Relaxed structures: Fm-3m HfO2(111) on R-3m Sr3P2O8(0001)

7 cells of HfO2(111) on 3 of Sr3P2O8(0001), with [12-3] along [10-10]; the film is strained by −1.4% and −1.4% in the plane and +1.9% along its normal. The learned potential PET-MAD placed the film on the substrate, for up to three pairs of terminations. DFT then relaxed up to 6 Å on each side of the interface, with the rest of the substrate held and the rest of the film rigid, and the same atoms of each slab alone.

The interface (49 Hf, 170 O, 18 P and 27 Sr atoms), relaxed in r2SCAN+rVV10:
264
Lattice="0 9.2895 0 -8.0449 -4.6447 0 0 0 53.76" pbc="T T F"
Sr -5.362 -0.001 6.952
Sr -8.043 4.644 6.952
Sr -2.68 4.644 6.952
O -6.611 -2.363 7.324
O -2.692 0.104 7.315
O -6.789 2.265 7.326
O -3.929 2.281 7.324
O -1.425 2.265 7.326
O -5.374 4.748 7.315
O -0.011 4.748 7.315
O -4.107 6.91 7.326
O -1.247 6.926 7.324
P -2.682 1.547 7.858
P -5.364 6.192 7.858
P -0.001 6.192 7.858
Sr -8.043 -1.543 9.265
Sr -2.68 -1.542 9.265
O -5.365 -0.006 9.259
Sr -5.361 3.102 9.265
O -2.683 4.639 9.259
O -0.002 9.284 9.259
O -2.684 1.536 9.4
O -5.366 6.18 9.4
O -0.003 6.18 9.4
P -5.364 -0.001 10.793
P -0.001 -0.001 10.793
P -2.682 4.644 10.793
O -8.043 -3.187 11.299
O -6.628 -0.726 11.303
O -4.103 -0.731 11.304
O -1.265 -0.727 11.303
O -5.362 1.458 11.299
O -6.785 3.913 11.304
O -3.946 3.918 11.303
O -1.422 3.913 11.304
O -2.68 6.102 11.299
Sr -5.363 -3.096 11.826
Sr -2.682 1.548 11.826
Sr 0 6.193 11.826
Sr -2.682 -1.548 13.379
Sr -5.363 3.096 13.379
Sr 0 3.097 13.379
O -6.787 -3.918 13.918
O -5.363 -1.452 13.918
O -6.621 0.726 13.918
O -4.105 0.726 13.918
O -1.258 0.726 13.918
O -2.682 3.192 13.918
O -3.94 5.371 13.918
O -1.424 5.371 13.918
O 0 7.837 13.918
P -5.363 0 14.444
P 0 0 14.444
P -2.682 4.645 14.444
O -2.682 -1.548 15.812
O -5.363 3.096 15.812
O 0 3.097 15.812
Sr -5.363 -3.096 15.893
Sr -2.682 1.548 15.893
Sr 0 6.193 15.893
O -5.363 0 15.973
O 0 0 15.973
O -2.682 4.645 15.973
P -2.682 -1.548 17.341
P -5.363 3.096 17.341
P 0 3.097 17.341
O -6.787 -2.275 17.868
O -3.94 -2.274 17.868
O -2.682 -0.096 17.868
O -6.621 2.37 17.868
O -4.105 2.37 17.868
O -1.258 2.37 17.868
O -5.363 4.549 17.868
O 0 4.549 17.868
O -1.424 7.015 17.868
Sr -5.363 0 18.407
Sr 0 0 18.407
Sr -2.682 4.645 18.407
Sr -5.363 -3.096 19.96
Sr -2.682 1.548 19.96
Sr 0 6.193 19.96
O -6.779 -0.816 20.492
O -3.947 -0.822 20.475
O -1.417 -0.818 20.503
O -5.366 1.637 20.488
O 0 1.637 20.498
O -6.627 3.827 20.466
O -4.102 3.825 20.486
O -1.259 3.828 20.452
O -2.679 6.285 20.482
P -2.686 -1.547 20.994
P -5.369 3.098 20.986
P -0.003 3.102 20.985
O -5.485 -3.088 22.419
O -2.721 1.482 22.399
O -8.026 1.666 22.439
O -2.717 -1.557 22.526
Sr -5.327 0 22.537
O -5.388 3.113 22.519
O -0.044 3.135 22.515
Sr -7.999 4.61 22.536
Sr -2.648 4.638 22.496
P -2.677 1.548 23.937
P -5.362 6.187 23.956
P -0.004 6.197 23.978
O -2.666 3.01 24.416
O -4.086 5.451 24.397
O -1.269 5.456 24.444
O -5.334 -1.661 24.507
O -6.8 0.805 24.493
O -3.913 0.837 24.534
O -1.405 0.854 24.477
O -6.576 5.449 24.576
O -0.019 7.614 24.611
Sr -5.338 3.113 24.826
Sr -0.007 3.086 24.819
Sr -2.667 7.727 24.837
O -7.602 -2.427 27.333
O -1.891 -0.617 27.347
O -6.304 3.401 27.332
O -2.991 2.791 27.44
O -0.663 5.396 27.427
O -4.065 6.128 27.41
O -5.258 0.129 27.53
Hf -6.017 5.432 28.142
Hf -0.286 7.415 28.137
Hf -1.435 1.456 28.181
Hf -2.578 4.77 28.21
Hf -3.751 -1.208 28.276
Hf -7.167 -0.512 28.259
Hf -4.857 2.097 28.279
O -7.93 -4.523 28.837
O -5.678 -1.925 28.977
O -3.289 0.783 28.999
O -6.823 1.504 28.989
O -1.06 3.413 28.996
O -4.519 4.149 28.984
O -2.157 6.759 28.995
O -3.748 -1.211 30.389
O -7.165 -0.526 30.383
O -1.383 1.421 30.378
O -4.866 2.112 30.388
O -2.583 4.767 30.386
O -6.07 5.413 30.385
O -0.277 7.476 30.382
Hf -7.938 -4.524 31.144
Hf -1.051 3.432 31.14
Hf -4.501 4.123 31.141
Hf -2.18 6.76 31.137
Hf -5.659 -1.879 31.156
Hf -3.331 0.781 31.164
Hf -6.798 1.47 31.153
O -7.558 -2.513 31.918
O -1.829 -0.543 31.916
O -5.259 0.127 31.904
O -2.952 2.769 31.893
O -6.397 3.433 31.919
O -0.66 5.44 31.89
O -4.119 6.094 31.896
O -7.941 -4.52 33.374
O -5.643 -1.866 33.374
O -3.344 0.788 33.374
O -6.792 1.452 33.374
O -1.046 3.442 33.374
O -4.494 4.106 33.374
O -2.195 6.76 33.374
Hf -7.558 -2.53 34.127
Hf -1.812 -0.539 34.127
Hf -5.26 0.125 34.127
Hf -2.961 2.779 34.127
Hf -6.409 3.442 34.127
Hf -0.663 5.433 34.127
Hf -4.111 6.096 34.127
O -3.728 -1.202 34.881
O -7.176 -0.539 34.881
O -1.429 1.452 34.881
O -4.877 2.115 34.881
O -2.579 4.769 34.881
O -6.027 5.433 34.881
O -0.28 7.424 34.881
O -7.558 -2.529 36.337
O -1.812 -0.539 36.337
O -5.26 0.125 36.337
O -2.961 2.779 36.337
O -6.409 3.442 36.337
O -0.663 5.433 36.337
O -4.111 6.096 36.337
Hf -3.727 -1.202 37.091
Hf -7.175 -0.539 37.091
Hf -1.429 1.452 37.091
Hf -4.877 2.115 37.091
Hf -2.578 4.769 37.091
Hf -6.026 5.433 37.091
Hf -0.28 7.424 37.091
O -7.942 -4.52 37.844
O -5.643 -1.866 37.844
O -3.345 0.788 37.844
O -6.793 1.452 37.844
O -1.046 3.442 37.844
O -4.494 4.106 37.844
O -2.196 6.76 37.844
O -3.727 -1.202 39.301
O -7.175 -0.539 39.301
O -1.429 1.452 39.301
O -4.877 2.115 39.301
O -2.578 4.769 39.301
O -6.026 5.433 39.301
O -0.28 7.424 39.301
Hf -7.941 -4.52 40.055
Hf -5.643 -1.866 40.055
Hf -3.344 0.788 40.055
Hf -6.792 1.452 40.055
Hf -1.046 3.442 40.055
Hf -4.494 4.106 40.055
Hf -2.195 6.76 40.055
O -7.559 -2.529 40.808
O -1.812 -0.539 40.808
O -5.26 0.125 40.808
O -2.962 2.779 40.808
O -6.41 3.442 40.808
O -0.663 5.433 40.808
O -4.111 6.096 40.808
O -7.941 -4.521 42.275
O -5.642 -1.867 42.275
O -3.344 0.788 42.275
O -6.792 1.451 42.275
O -1.045 3.442 42.275
O -4.493 4.105 42.275
O -2.195 6.759 42.275
Hf -7.562 -2.531 43.028
Hf -1.815 -0.54 43.028
Hf -5.263 0.123 43.028
Hf -2.964 2.777 43.028
Hf -6.412 3.441 43.028
Hf -0.666 5.431 43.028
Hf -4.114 6.095 43.028
O -3.728 -1.203 43.792
O -7.175 -0.54 43.792
O -1.429 1.451 43.792
O -4.877 2.115 43.792
O -2.578 4.769 43.792
O -6.026 5.432 43.792
O -0.28 7.423 43.792
O -7.558 -2.53 45.198
O -1.811 -0.539 45.198
O -5.259 0.124 45.198
O -2.961 2.778 45.198
O -6.408 3.442 45.198
O -0.662 5.432 45.198
O -4.11 6.096 45.198
Hf -3.729 -1.206 45.953
Hf -7.177 -0.543 45.953
Hf -1.431 1.448 45.953
Hf -4.879 2.111 45.953
Hf -2.58 4.766 45.953
Hf -6.028 5.429 45.953
Hf -0.282 7.42 45.953
O -7.941 -4.52 46.778
O -5.642 -1.866 46.778
O -3.343 0.788 46.778
O -6.791 1.452 46.778
O -1.045 3.443 46.778
O -4.493 4.106 46.778
O -2.194 6.76 46.778

The strained slab of Fm-3m HfO2(111) alone (49 Hf and 98 O atoms), relaxed in r2SCAN+rVV10:
147
Lattice="0 9.2895 0 -8.0449 -4.6447 0 0 0 33.6" pbc="T T F"
O -7.557 -2.525 7.111
O -1.81 -0.534 7.112
O -5.258 0.13 7.111
O -2.959 2.784 7.112
O -6.407 3.447 7.112
O -0.661 5.438 7.112
O -4.108 6.102 7.112
Hf -3.727 -1.198 7.931
Hf -7.175 -0.534 7.931
Hf -1.428 1.457 7.931
Hf -4.876 2.12 7.931
Hf -2.578 4.775 7.931
Hf -6.026 5.437 7.931
Hf -0.279 7.428 7.931
O -7.94 -4.515 8.687
O -5.642 -1.861 8.687
O -3.342 0.793 8.688
O -6.79 1.456 8.687
O -1.044 3.447 8.688
O -4.492 4.111 8.687
O -2.193 6.765 8.688
O -3.726 -1.197 10.095
O -7.174 -0.533 10.095
O -1.428 1.457 10.095
O -4.875 2.121 10.095
O -2.577 4.774 10.095
O -6.025 5.438 10.095
O -0.278 7.429 10.095
Hf -7.94 -4.515 10.858
Hf -5.642 -1.861 10.858
Hf -3.343 0.793 10.858
Hf -6.791 1.456 10.858
Hf -1.045 3.447 10.858
Hf -4.493 4.111 10.858
Hf -2.194 6.765 10.858
O -7.557 -2.524 11.614
O -1.811 -0.534 11.614
O -5.258 0.13 11.615
O -2.96 2.784 11.614
O -6.408 3.448 11.615
O -0.662 5.438 11.614
O -4.109 6.102 11.614
O -7.941 -4.514 13.083
O -5.642 -1.86 13.083
O -3.343 0.794 13.083
O -6.791 1.458 13.083
O -1.045 3.448 13.083
O -4.493 4.112 13.083
O -2.194 6.766 13.083
Hf -7.557 -2.524 13.837
Hf -1.811 -0.533 13.837
Hf -5.259 0.13 13.837
Hf -2.96 2.785 13.837
Hf -6.408 3.448 13.837
Hf -0.662 5.439 13.837
Hf -4.11 6.102 13.837
O -3.727 -1.196 14.59
O -7.175 -0.533 14.59
O -1.429 1.458 14.59
O -4.876 2.121 14.59
O -2.578 4.775 14.59
O -6.026 5.439 14.59
O -0.279 7.429 14.59
O -7.557 -2.524 16.047
O -1.811 -0.533 16.047
O -5.259 0.131 16.047
O -2.96 2.785 16.047
O -6.408 3.448 16.047
O -0.662 5.439 16.047
O -4.11 6.102 16.047
Hf -3.727 -1.197 16.8
Hf -7.174 -0.533 16.8
Hf -1.428 1.458 16.8
Hf -4.876 2.121 16.8
Hf -2.577 4.775 16.8
Hf -6.025 5.439 16.8
Hf -0.279 7.429 16.8
O -7.941 -4.514 17.554
O -5.643 -1.86 17.554
O -3.344 0.794 17.554
O -6.792 1.458 17.554
O -1.045 3.448 17.554
O -4.493 4.112 17.554
O -2.195 6.766 17.554
O -3.727 -1.196 19.01
O -7.174 -0.533 19.01
O -1.428 1.458 19.01
O -4.876 2.121 19.01
O -2.577 4.775 19.01
O -6.025 5.439 19.01
O -0.279 7.429 19.01
Hf -7.941 -4.514 19.764
Hf -5.642 -1.86 19.764
Hf -3.343 0.794 19.764
Hf -6.791 1.458 19.764
Hf -1.045 3.448 19.764
Hf -4.493 4.112 19.764
Hf -2.194 6.766 19.764
O -7.558 -2.524 20.517
O -1.812 -0.533 20.517
O -5.259 0.131 20.517
O -2.961 2.785 20.517
O -6.409 3.448 20.517
O -0.662 5.439 20.517
O -4.11 6.102 20.517
O -7.94 -4.515 21.984
O -5.642 -1.861 21.984
O -3.343 0.793 21.984
O -6.791 1.457 21.984
O -1.044 3.447 21.984
O -4.492 4.111 21.984
O -2.194 6.765 21.984
Hf -7.561 -2.525 22.738
Hf -1.814 -0.534 22.738
Hf -5.262 0.129 22.738
Hf -2.963 2.783 22.738
Hf -6.411 3.447 22.738
Hf -0.665 5.437 22.738
Hf -4.113 6.101 22.738
O -3.727 -1.197 23.501
O -7.175 -0.534 23.501
O -1.428 1.457 23.501
O -4.876 2.12 23.501
O -2.577 4.774 23.501
O -6.025 5.438 23.501
O -0.279 7.428 23.501
O -7.557 -2.524 24.907
O -1.81 -0.534 24.907
O -5.258 0.13 24.907
O -2.96 2.784 24.907
O -6.407 3.448 24.907
O -0.661 5.438 24.907
O -4.109 6.102 24.907
Hf -3.729 -1.2 25.662
Hf -7.176 -0.537 25.662
Hf -1.43 1.454 25.662
Hf -4.878 2.117 25.662
Hf -2.579 4.771 25.662
Hf -6.027 5.435 25.662
Hf -0.281 7.426 25.662
O -7.94 -4.514 26.487
O -5.641 -1.86 26.487
O -3.342 0.794 26.487
O -6.79 1.458 26.487
O -1.044 3.448 26.487
O -4.492 4.112 26.487
O -2.193 6.766 26.487
